Relaxed structures: P21/m MoTe2(001) on R3m MoS2(0001)

3 cells of MoTe2(001) on 8 of MoS2(0001), with [100] along [1-210]; the film is strained by +4.9% and +0.4% in the plane and −3.8% along its normal. The learned potential PET-MAD placed the film on the substrate, for up to three pairs of terminations. DFT then relaxed up to 6 Å on each side of the interface, with the rest of the substrate held and the rest of the film rigid, and the same atoms of each slab alone.

The interface (44 Mo, 64 S and 24 Te atoms), relaxed in r2SCAN+rVV10:
132
Lattice="6.3551 0 0 0 11.0074 0 0 0 50.4" pbc="T T F"
S 1.587 0.926 7.448
S 4.764 0.926 7.448
S 3.175 3.678 7.448
S 6.353 3.678 7.448
S 1.587 6.43 7.448
S 4.764 6.43 7.448
S 3.175 9.182 7.448
S 6.353 9.182 7.448
Mo 3.175 0.008 9.003
Mo 6.353 0.008 9.003
Mo 1.586 2.76 9.003
Mo 4.764 2.76 9.003
Mo 3.175 5.512 9.003
Mo 6.353 5.512 9.003
Mo 1.586 8.264 9.003
Mo 4.764 8.264 9.003
S 1.587 0.927 10.557
S 4.764 0.927 10.557
S 3.176 3.679 10.557
S 6.353 3.679 10.557
S 1.587 6.431 10.557
S 4.764 6.431 10.557
S 3.176 9.183 10.557
S 6.353 9.183 10.557
S 0 0 13.592
S 3.178 0 13.592
S 1.589 2.752 13.592
S 4.766 2.752 13.592
S 0 5.504 13.592
S 3.178 5.504 13.592
S 1.589 8.255 13.592
S 4.766 8.255 13.592
Mo 0 1.835 15.146
Mo 3.178 1.835 15.146
Mo 1.589 4.586 15.146
Mo 4.766 4.586 15.146
Mo 0 7.338 15.146
Mo 3.178 7.338 15.146
Mo 1.589 10.09 15.146
Mo 4.766 10.09 15.146
S 0 0 16.701
S 3.178 0 16.701
S 1.589 2.752 16.701
S 4.766 2.752 16.701
S 0 5.504 16.701
S 3.178 5.504 16.701
S 1.589 8.255 16.701
S 4.766 8.255 16.701
S 0 1.835 19.794
S 3.178 1.835 19.794
S 1.589 4.586 19.794
S 4.766 4.586 19.794
S 0 7.338 19.794
S 3.178 7.338 19.794
S 1.589 10.09 19.794
S 4.766 10.09 19.794
Mo 1.589 0.917 21.349
Mo 4.766 0.917 21.349
Mo 0 3.669 21.349
Mo 3.178 3.669 21.349
Mo 1.589 6.421 21.349
Mo 4.766 6.421 21.349
Mo 0 9.173 21.349
Mo 3.178 9.173 21.349
S 0 1.835 22.904
S 3.178 1.835 22.904
S 1.589 4.586 22.904
S 4.766 4.586 22.904
S 0 7.338 22.904
S 3.178 7.338 22.904
S 1.589 10.09 22.904
S 4.766 10.09 22.904
S 1.588 0.914 26.016
S 4.766 0.909 26.015
S 3.175 3.668 26.001
S 6.349 3.67 25.999
S 1.591 6.427 26.003
S 4.766 6.431 26.004
S 3.175 9.177 26.018
S 6.354 9.175 26.02
Mo 0 0.002 27.574
Mo 3.178 0.001 27.573
Mo 4.76 2.75 27.556
Mo 1.586 2.758 27.556
Mo 3.182 5.502 27.554
Mo 6.353 5.508 27.551
Mo 1.588 8.256 27.569
Mo 4.762 8.257 27.57
S 1.591 0.934 29.119
S 4.768 0.922 29.129
S 3.176 3.671 29.117
S 6.342 3.676 29.096
S 1.596 6.408 29.102
S 4.767 6.419 29.12
S 3.173 9.172 29.131
S 6.351 9.169 29.128
Te 0.877 3.438 32.498
Te 0.828 7.123 32.499
Te 0.837 10.78 32.495
Te 4.065 1.619 33.069
Te 4.063 5.269 33.064
Te 4.064 8.949 33.082
Mo 0.237 1.614 34.4
Mo 0.238 5.27 34.396
Mo 0.237 8.953 34.402
Mo 2.521 3.449 34.626
Mo 2.516 7.087 34.606
Mo 2.518 10.807 34.608
Te 5.045 3.446 35.888
Te 5.041 7.108 35.869
Te 5.038 10.791 35.879
Te 1.902 1.613 36.526
Te 1.903 5.279 36.526
Te 1.911 8.947 36.505
Te 5.14 1.614 39.219
Te 5.14 5.283 39.219
Te 5.14 8.952 39.219
Te 1.91 3.445 39.851
Te 1.91 7.114 39.851
Te 1.91 10.783 39.851
Mo 5.765 3.444 41.127
Mo 5.765 7.113 41.127
Mo 5.765 10.782 41.127
Mo 3.474 1.602 41.323
Mo 3.474 5.271 41.323
Mo 3.474 8.94 41.323
Te 0.961 1.603 42.646
Te 0.961 5.272 42.646
Te 0.961 8.941 42.646
Te 4.104 3.439 43.236
Te 4.104 7.108 43.236
Te 4.104 10.777 43.236

The strained slab of P21/m MoTe2(001) alone (12 Mo and 24 Te atoms), relaxed in r2SCAN+rVV10:
36
Lattice="6.3551 0 0 0 11.0074 0 0 0 24" pbc="T T F"
Te 0.757 3.441 6.61
Te 0.763 7.107 6.61
Te 0.761 10.782 6.617
Te 3.972 1.61 7.205
Te 3.97 5.274 7.203
Te 3.974 8.946 7.206
Mo 0.148 1.616 8.52
Mo 0.146 5.272 8.516
Mo 0.149 8.939 8.516
Mo 2.42 3.434 8.741
Mo 2.425 7.108 8.741
Mo 2.425 10.79 8.744
Te 4.951 3.44 10.005
Te 4.951 7.11 10.004
Te 4.954 10.78 10.004
Te 1.804 5.274 10.644
Te 1.805 8.946 10.643
Te 1.807 1.608 10.65
Te 4.86 1.611 13.346
Te 4.86 5.28 13.346
Te 4.86 8.949 13.346
Te 1.63 3.442 13.977
Te 1.63 7.112 13.977
Te 1.63 10.781 13.977
Mo 5.484 3.441 15.253
Mo 5.484 7.11 15.253
Mo 5.484 10.779 15.253
Mo 3.194 1.599 15.449
Mo 3.194 5.268 15.449
Mo 3.194 8.937 15.449
Te 0.681 1.601 16.772
Te 0.681 5.27 16.772
Te 0.681 8.939 16.772
Te 3.824 3.436 17.362
Te 3.824 7.105 17.362
Te 3.824 10.774 17.362

The interface (44 Mo, 64 S and 24 Te atoms), relaxed in r2SCAN+rVV10:
132
Lattice="6.3551 0 0 0 11.0074 0 0 0 50.4" pbc="T T F"
S 1.587 0.926 7.451
S 4.764 0.926 7.451
S 3.175 3.678 7.451
S 6.353 3.678 7.451
S 1.587 6.43 7.451
S 4.764 6.43 7.451
S 3.175 9.182 7.451
S 6.353 9.182 7.451
Mo 3.175 0.008 9.006
Mo 6.353 0.008 9.006
Mo 1.586 2.76 9.006
Mo 4.764 2.76 9.006
Mo 3.175 5.512 9.006
Mo 6.353 5.512 9.006
Mo 1.586 8.264 9.006
Mo 4.764 8.264 9.006
S 1.587 0.927 10.559
S 4.764 0.927 10.559
S 3.176 3.679 10.559
S 6.353 3.679 10.559
S 1.587 6.431 10.559
S 4.764 6.431 10.559
S 3.176 9.183 10.559
S 6.353 9.183 10.559
S 0 0 13.594
S 3.178 0 13.594
S 1.589 2.752 13.594
S 4.766 2.752 13.594
S 0 5.504 13.594
S 3.178 5.504 13.594
S 1.589 8.255 13.594
S 4.766 8.255 13.594
Mo 0 1.835 15.149
Mo 3.178 1.835 15.149
Mo 1.589 4.586 15.149
Mo 4.766 4.586 15.149
Mo 0 7.338 15.149
Mo 3.178 7.338 15.149
Mo 1.589 10.09 15.149
Mo 4.766 10.09 15.149
S 0 0 16.704
S 3.178 0 16.704
S 1.589 2.752 16.704
S 4.766 2.752 16.704
S 0 5.504 16.704
S 3.178 5.504 16.704
S 1.589 8.255 16.704
S 4.766 8.255 16.704
S 0 1.835 19.797
S 3.178 1.835 19.797
S 1.589 4.586 19.797
S 4.766 4.586 19.797
S 0 7.338 19.797
S 3.178 7.338 19.797
S 1.589 10.09 19.797
S 4.766 10.09 19.797
Mo 1.589 0.917 21.351
Mo 4.766 0.917 21.351
Mo 0 3.669 21.351
Mo 3.178 3.669 21.351
Mo 1.589 6.421 21.351
Mo 4.766 6.421 21.351
Mo 0 9.173 21.351
Mo 3.178 9.173 21.351
S 0 1.835 22.906
S 3.178 1.835 22.906
S 1.589 4.586 22.906
S 4.766 4.586 22.906
S 0 7.338 22.906
S 3.178 7.338 22.906
S 1.589 10.09 22.906
S 4.766 10.09 22.906
S 1.584 0.905 26
S 4.764 0.909 26
S 3.168 3.668 25.996
S 6.348 3.672 25.996
S 1.584 6.423 26.011
S 4.762 6.42 26.012
S 3.171 9.166 26.016
S 6.348 9.161 26.014
Mo 1.576 2.743 27.547
Mo 4.761 2.75 27.546
Mo 3.174 0 27.561
Mo 3.171 5.499 27.56
Mo 6.353 5.499 27.562
Mo 1.581 8.252 27.572
Mo 4.759 8.25 27.572
Mo 6.353 11 27.559
S 1.583 0.916 29.117
S 4.771 0.924 29.102
S 3.16 3.653 29.088
S 6.348 3.662 29.114
S 1.586 6.413 29.125
S 4.764 6.406 29.12
S 3.17 9.179 29.123
S 6.345 9.17 29.128
Te 3.782 0.396 32.527
Te 3.827 4.085 32.526
Te 3.809 7.734 32.52
Te 0.591 2.235 33.096
Te 0.587 5.907 33.093
Te 0.591 9.578 33.102
Mo 4.419 2.243 34.422
Mo 4.424 5.908 34.434
Mo 4.417 9.566 34.425
Mo 2.132 0.406 34.649
Mo 2.14 4.079 34.636
Mo 2.138 7.742 34.64
Te 5.963 0.404 35.906
Te 5.975 4.071 35.91
Te 5.973 7.745 35.911
Te 2.752 2.246 36.545
Te 2.754 9.575 36.549
Te 2.751 5.908 36.55
Te 5.858 2.233 39.251
Te 5.858 5.902 39.251
Te 5.858 9.571 39.251
Te 2.721 0.405 39.883
Te 2.721 4.075 39.883
Te 2.721 7.744 39.883
Mo 5.229 0.403 41.156
Mo 5.229 4.072 41.156
Mo 5.229 7.741 41.156
Mo 1.163 2.24 41.361
Mo 1.163 5.909 41.361
Mo 1.163 9.578 41.361
Te 3.675 2.238 42.671
Te 3.675 5.907 42.671
Te 3.675 9.576 42.671
Te 0.529 0.403 43.274
Te 0.529 4.072 43.274
Te 0.529 7.741 43.274

The strained slab of P21/m MoTe2(001) alone (12 Mo and 24 Te atoms), relaxed in r2SCAN+rVV10:
36
Lattice="6.3551 0 0 0 11.0074 0 0 0 24" pbc="T T F"
Te 3.735 0.401 6.608
Te 3.737 4.068 6.607
Te 3.736 7.738 6.608
Te 0.519 2.235 7.195
Te 0.52 5.903 7.199
Te 0.519 9.573 7.199
Mo 4.349 2.235 8.515
Mo 4.347 5.901 8.514
Mo 4.347 9.574 8.515
Mo 2.069 0.406 8.732
Mo 2.069 4.063 8.731
Mo 2.067 7.741 8.731
Te 5.898 0.402 9.999
Te 5.899 4.067 9.998
Te 5.898 7.739 9.998
Te 2.681 2.235 10.64
Te 2.679 5.903 10.635
Te 2.68 9.575 10.636
Te 5.732 2.23 13.342
Te 5.732 5.899 13.342
Te 5.732 9.568 13.342
Te 2.595 0.403 13.974
Te 2.595 4.072 13.974
Te 2.595 7.741 13.974
Mo 5.103 0.4 15.246
Mo 5.103 4.069 15.246
Mo 5.103 7.738 15.246
Mo 1.036 2.237 15.451
Mo 1.036 5.906 15.451
Mo 1.036 9.575 15.451
Te 3.549 2.235 16.761
Te 3.549 5.904 16.761
Te 3.549 9.574 16.761
Te 0.403 0.4 17.364
Te 0.403 4.069 17.364
Te 0.403 7.738 17.364
